Relaxed structures from a DFT study of CH3N(CH3)CH2CNCH3 adsorbed on Si-terminated CoSi2(111)

They can include metastable forms and reference structures, such as a clean host or a free molecule. Learned potentials proposed many of the starting structures, and made any amorphous part.

A slab (C5Co36H11N2Si72), relaxed in rev-vdW-DF2 with the first 54 atoms held:
126
Lattice="11.3475 0 0 -5.6737 9.8272 0 0 0 27.5" pbc="T T F"
Si 0 2.184 6
Si 3.783 2.184 6
Si 7.565 2.184 6
Si -1.891 5.46 6
Si 1.891 5.46 6
Si 5.674 5.46 6
Si -3.782 8.735 6
Si 0 8.735 6
Si 3.783 8.735 6
Co 1.891 1.092 6.772
Co 5.674 1.092 6.772
Co 9.456 1.092 6.772
Co 0 4.368 6.772
Co 3.783 4.368 6.772
Co 7.565 4.368 6.772
Co -1.891 7.643 6.772
Co 1.891 7.643 6.772
Co 5.674 7.643 6.772
Si 0 0 7.544
Si 3.783 0 7.544
Si 7.565 0 7.544
Si -1.891 3.276 7.544
Si 1.891 3.276 7.544
Si 5.674 3.276 7.544
Si -3.783 6.552 7.544
Si 0 6.552 7.544
Si 3.783 6.552 7.544
Si 1.891 1.092 9.088
Si 5.674 1.092 9.088
Si 9.456 1.092 9.088
Si 0 4.368 9.088
Si 3.783 4.368 9.088
Si 7.565 4.368 9.088
Si -1.891 7.643 9.088
Si 1.891 7.643 9.088
Si 5.674 7.643 9.088
Co 0 0 9.861
Co 3.783 0 9.861
Co 7.565 0 9.861
Co -1.891 3.276 9.861
Co 1.891 3.276 9.861
Co 5.674 3.276 9.861
Co -3.783 6.552 9.861
Co 0 6.552 9.861
Co 3.783 6.552 9.861
Si 0 2.184 10.633
Si 3.783 2.184 10.633
Si 7.565 2.184 10.633
Si -1.891 5.46 10.633
Si 1.891 5.46 10.633
Si 5.674 5.46 10.633
Si -3.782 8.735 10.633
Si 0 8.735 10.633
Si 3.783 8.735 10.633
Si -1.867 3.25 12.192
Si 5.704 3.25 12.19
Si 1.913 3.255 12.196
Si -3.758 6.532 12.186
Si 0.028 6.532 12.189
Si 3.808 6.552 12.193
Si -5.646 9.812 12.183
Si -1.861 9.812 12.191
Si 1.922 9.813 12.193
Co 3.81 2.168 12.939
Co 7.587 2.162 12.946
Co -1.867 5.442 12.933
Co 1.92 5.448 12.935
Co 5.693 5.438 12.919
Co -3.754 8.719 12.933
Co 0.026 8.716 12.936
Co 0.018 2.16 12.956
Co 3.809 8.742 12.96
Si 1.908 1.075 13.703
Si 5.695 1.074 13.72
Si 0.018 4.351 13.698
Si 3.802 4.354 13.709
Si 7.587 4.353 13.697
Si -1.866 7.629 13.699
Si 1.917 7.636 13.716
Si 5.694 7.63 13.682
Si 9.471 1.094 13.766
Si 5.691 5.44 15.226
Si -1.875 5.462 15.245
Si 1.918 5.455 15.249
Si -3.736 8.706 15.238
Si 0.016 8.72 15.243
Si 0.001 2.166 15.28
Si 3.8 2.159 15.25
Si 7.579 2.182 15.265
Si 3.812 8.767 15.278
Co 1.897 1.07 16.003
Co 5.694 1.081 16.033
Co 0.016 4.364 15.993
Co 3.805 4.35 16.018
Co 7.576 4.362 15.995
Co -1.859 7.635 16.011
Co 1.929 7.641 16.023
Co 5.69 7.618 15.965
Co 9.451 1.155 16.171
Si 1.912 3.271 16.636
Si 5.684 3.277 16.685
Si 0.024 6.544 16.687
Si 3.809 6.53 16.665
Si -3.776 6.551 16.659
Si -5.602 9.746 16.689
Si -1.885 9.822 16.695
Si 1.851 9.78 16.683
Si -1.881 3.381 16.758
C 9.7 0.981 18.04
N 10.739 0.215 18.363
H 7.893 1.792 18.885
H 0.15 2.702 18.944
N 9.439 3.222 18.881
C 8.977 1.813 19.079
H 7.515 4.07 19.099
H -0.201 4.42 19.209
H -2.475 5.206 19.304
C -0.542 3.401 19.429
C 8.52 4.189 19.522
H 6.208 8.78 19.548
C 5.546 9.647 19.681
H 9.163 1.51 20.126
H 0.448 0.628 20.161
H 4.711 9.354 20.334
H -0.558 3.228 20.519
H 8.505 4.024 20.613

A slab (C5Co36H11N2Si72), relaxed in rev-vdW-DF2 with the first 54 atoms held:
126
Lattice="11.3475 0 0 -5.6737 9.8272 0 0 0 27.5" pbc="T T F"
Si 0 2.184 6
Si 3.783 2.184 6
Si 7.565 2.184 6
Si -1.891 5.46 6
Si 1.891 5.46 6
Si 5.674 5.46 6
Si -3.782 8.735 6
Si 0 8.735 6
Si 3.783 8.735 6
Co 1.891 1.092 6.772
Co 5.674 1.092 6.772
Co 9.456 1.092 6.772
Co 0 4.368 6.772
Co 3.783 4.368 6.772
Co 7.565 4.368 6.772
Co -1.891 7.643 6.772
Co 1.891 7.643 6.772
Co 5.674 7.643 6.772
Si 0 0 7.544
Si 3.783 0 7.544
Si 7.565 0 7.544
Si -1.891 3.276 7.544
Si 1.891 3.276 7.544
Si 5.674 3.276 7.544
Si -3.783 6.552 7.544
Si 0 6.552 7.544
Si 3.783 6.552 7.544
Si 1.891 1.092 9.088
Si 5.674 1.092 9.088
Si 9.456 1.092 9.088
Si 0 4.368 9.088
Si 3.783 4.368 9.088
Si 7.565 4.368 9.088
Si -1.891 7.643 9.088
Si 1.891 7.643 9.088
Si 5.674 7.643 9.088
Co 0 0 9.861
Co 3.783 0 9.861
Co 7.565 0 9.861
Co -1.891 3.276 9.861
Co 1.891 3.276 9.861
Co 5.674 3.276 9.861
Co -3.783 6.552 9.861
Co 0 6.552 9.861
Co 3.783 6.552 9.861
Si 0 2.184 10.633
Si 3.783 2.184 10.633
Si 7.565 2.184 10.633
Si -1.891 5.46 10.633
Si 1.891 5.46 10.633
Si 5.674 5.46 10.633
Si -3.782 8.735 10.633
Si 0 8.735 10.633
Si 3.783 8.735 10.633
Si -1.858 3.263 12.184
Si 1.926 3.253 12.197
Si 5.699 3.259 12.181
Si -3.757 6.527 12.19
Si 0.041 6.532 12.196
Si 3.797 6.525 12.191
Si -5.643 9.811 12.19
Si -1.86 9.805 12.191
Si 1.92 9.818 12.19
Co 0.031 2.17 12.947
Co 7.587 2.175 12.935
Co -1.848 5.448 12.934
Co 5.675 5.44 12.937
Co -3.756 8.717 12.948
Co 0.035 8.722 12.935
Co 3.805 8.718 12.926
Co 3.811 2.16 12.952
Co 1.913 5.428 12.961
Si 1.915 1.081 13.713
Si 5.706 1.083 13.713
Si 9.47 1.083 13.675
Si 0.007 4.348 13.742
Si 3.803 4.341 13.737
Si 7.587 4.37 13.674
Si -1.865 7.629 13.697
Si 1.913 7.623 13.709
Si 5.692 7.624 13.688
Si 7.591 2.231 15.24
Si 0.045 8.738 15.247
Si 3.8 8.708 15.235
Si 0.036 2.163 15.263
Si 3.809 2.161 15.265
Si 1.91 5.401 15.281
Si -1.872 5.459 15.267
Si 5.667 5.451 15.251
Si -3.752 8.737 15.266
Co 1.924 1.085 16.025
Co 5.73 1.104 16.018
Co 9.473 1.068 15.951
Co 7.577 4.48 15.976
Co 1.917 7.602 16.012
Co 5.694 7.636 15.982
Co -1.849 7.659 15.992
Co -0.026 4.328 16.071
Co 3.836 4.322 16.062
Si 1.923 9.792 16.642
Si 1.9 3.276 16.717
Si 0.021 6.547 16.657
Si 3.806 6.54 16.674
Si -3.741 6.622 16.722
Si -1.845 9.824 16.682
Si 5.676 9.818 16.651
Si 5.751 3.232 16.817
Si 9.399 3.213 16.767
C 7.256 4.028 17.888
N 8.402 3.288 18.25
H 5.71 5.331 18.63
N 7.539 6.36 18.745
H -1.899 5.423 18.798
C 6.754 5.073 18.867
H 5.824 7.566 19.046
H -1.906 7.167 19.183
C -2.444 6.22 19.317
H -3.961 8.406 19.252
C 6.842 7.47 19.442
H 9.482 2.03 19.508
C 8.564 2.633 19.536
H 7.71 1.96 19.736
H 6.798 4.743 19.921
H 8.647 3.351 20.372
H -2.528 5.981 20.39
H 6.818 7.267 20.525

A slab (C5Co36H11N2Si72), relaxed in rev-vdW-DF2 with the first 54 atoms held:
126
Lattice="11.3475 0 0 -5.6737 9.8272 0 0 0 27.5" pbc="T T F"
Si 0 2.184 6
Si 3.783 2.184 6
Si 7.565 2.184 6
Si -1.891 5.46 6
Si 1.891 5.46 6
Si 5.674 5.46 6
Si -3.782 8.735 6
Si 0 8.735 6
Si 3.783 8.735 6
Co 1.891 1.092 6.772
Co 5.674 1.092 6.772
Co 9.456 1.092 6.772
Co 0 4.368 6.772
Co 3.783 4.368 6.772
Co 7.565 4.368 6.772
Co -1.891 7.643 6.772
Co 1.891 7.643 6.772
Co 5.674 7.643 6.772
Si 0 0 7.544
Si 3.783 0 7.544
Si 7.565 0 7.544
Si -1.891 3.276 7.544
Si 1.891 3.276 7.544
Si 5.674 3.276 7.544
Si -3.783 6.552 7.544
Si 0 6.552 7.544
Si 3.783 6.552 7.544
Si 1.891 1.092 9.088
Si 5.674 1.092 9.088
Si 9.456 1.092 9.088
Si 0 4.368 9.088
Si 3.783 4.368 9.088
Si 7.565 4.368 9.088
Si -1.891 7.643 9.088
Si 1.891 7.643 9.088
Si 5.674 7.643 9.088
Co 0 0 9.861
Co 3.783 0 9.861
Co 7.565 0 9.861
Co -1.891 3.276 9.861
Co 1.891 3.276 9.861
Co 5.674 3.276 9.861
Co -3.783 6.552 9.861
Co 0 6.552 9.861
Co 3.783 6.552 9.861
Si 0 2.184 10.633
Si 3.783 2.184 10.633
Si 7.565 2.184 10.633
Si -1.891 5.46 10.633
Si 1.891 5.46 10.633
Si 5.674 5.46 10.633
Si -3.782 8.735 10.633
Si 0 8.735 10.633
Si 3.783 8.735 10.633
Si 5.715 3.24 12.19
Si -1.866 3.252 12.19
Si 1.901 3.256 12.194
Si -3.762 6.527 12.182
Si 0.023 6.535 12.189
Si 3.791 6.563 12.194
Si -5.653 9.815 12.18
Si -1.86 9.812 12.188
Si 1.919 9.813 12.192
Co 3.813 2.171 12.926
Co -1.868 5.442 12.934
Co 1.905 5.449 12.943
Co 5.68 5.433 12.903
Co -3.755 8.715 12.925
Co 0.025 8.719 12.938
Co 0.005 2.159 12.967
Co 7.606 2.154 12.964
Co 3.8 8.758 12.986
Si 1.91 1.074 13.67
Si 5.698 1.077 13.713
Si 0.008 4.35 13.721
Si 3.788 4.353 13.695
Si 7.579 4.354 13.676
Si -1.864 7.628 13.696
Si 1.908 7.636 13.722
Si 5.691 7.627 13.652
Si 9.476 1.097 13.823
Si 3.8 2.163 15.233
Si 5.656 5.43 15.2
Si -1.889 5.46 15.247
Si -3.731 8.689 15.223
Si 0.014 8.725 15.249
Si 0.011 2.167 15.284
Si 7.609 2.171 15.294
Si 1.882 5.454 15.26
Si 3.791 8.776 15.313
Co 1.915 1.06 15.948
Co 5.678 7.594 15.918
Co 5.701 1.083 16.018
Co -0.019 4.347 16.033
Co 3.766 4.351 16.003
Co 7.538 4.375 15.956
Co -1.864 7.631 16.01
Co 1.912 7.65 16.034
Co 9.502 1.171 16.32
Si 5.648 3.281 16.624
Si 7.558 6.545 16.646
Si -5.577 9.711 16.606
Si 1.889 3.254 16.658
Si 0.015 6.543 16.69
Si 3.798 6.529 16.654
Si -1.876 9.824 16.68
Si 1.865 9.805 16.719
Si -1.96 3.404 16.774
C 10.166 1.142 18.124
N 11.075 0.191 18.344
H 7.502 2.038 18.769
N 9.2 3.307 18.849
H 7.147 3.774 19.004
H -2.415 5.375 19.138
C -1.226 2.208 19.192
H -0.205 2.633 19.244
H -0.715 4.827 19.174
C 7.825 2.957 19.277
H -4.511 8.924 19.371
C -1.738 4.581 19.485
C -5.132 9.816 19.535
H 1.209 0.848 19.721
H 9.878 1.802 20.192
H 7.817 2.804 20.369
H 5.578 9.649 20.417
H -1.799 4.491 20.582
